Relaxed surfaces of Zr2Ni3P3 (Pnma)

Miller indices refer to the conventional cell with roughly a = 12.3 Å, b = 3.6 Å, c = 10.0 Å. A slab's termination, or an adsorbate's site, needn't be the most stable one. Unless it was free, the lattice is the bulk crystal's, which may come from another functional.

A (001) slab with O added as an adsorbate (Ni24OP24Zr16), relaxed in RPBE with the first 32 atoms held:
65
Lattice="7.3093 0 0 0 12.4451 0 0 0 24.0171" pbc="T T F"
P 2.741 10.778 6.188
P 6.396 10.778 6.188
P 0.914 4.988 6.729
P 4.568 4.988 6.729
Zr 0.914 8.957 6.693
Zr 4.568 8.957 6.693
Ni 2.741 6.388 6.864
Ni 6.396 6.388 6.864
Ni 0.914 2.743 7.176
Ni 4.568 2.743 7.176
Zr 0.914 12.321 7.326
Zr 4.568 12.321 7.326
P 2.741 1.77 7.889
P 6.396 1.77 7.889
Ni 2.741 4.146 8.036
Ni 6.396 4.146 8.036
P 2.741 8.026 8.399
P 6.396 8.026 8.399
Ni 2.741 10.405 8.493
Ni 6.396 10.405 8.493
Zr 0.914 6.166 9.15
Zr 4.568 6.166 9.15
Ni 0.914 8.975 9.433
Ni 4.568 8.975 9.433
Ni 2.741 0.273 9.735
Ni 6.396 0.273 9.735
P 0.914 11.225 9.728
P 4.568 11.225 9.728
Zr 0.914 2.59 9.962
Zr 4.568 2.59 9.962
P 2.741 4.61 10.206
P 6.396 4.61 10.206
P 0.914 7.833 11.305
P 4.568 7.836 11.319
Zr 2.742 9.855 11.547
Zr 6.395 9.855 11.547
P 2.733 1.238 11.777
P 6.403 1.238 11.777
Ni 0.914 12.187 11.766
Ni 4.568 12.186 11.767
Ni 2.724 3.481 12.089
Ni 6.413 3.481 12.089
Zr 2.739 6.283 12.375
Zr 6.398 6.283 12.375
Ni 4.568 2.029 13.006
Ni 0.914 2.057 13.015
P 4.568 4.393 13.003
P 0.914 4.397 13.184
Ni 4.568 8.248 13.521
Ni 0.914 8.316 13.472
P 0.914 10.688 13.63
P 4.568 10.689 13.588
Zr 2.698 0.15 14.174
Zr 6.438 0.15 14.174
Ni 2.756 9.72 14.315
Ni 6.381 9.72 14.315
Ni 0.914 6.083 14.631
Ni 4.568 6.079 14.739
P 2.717 7.504 14.801
P 6.419 7.504 14.801
Zr 2.965 3.625 14.979
Zr 6.171 3.625 14.979
P 4.568 1.544 15.306
P 0.914 1.775 15.321
O 4.568 4.512 15.975
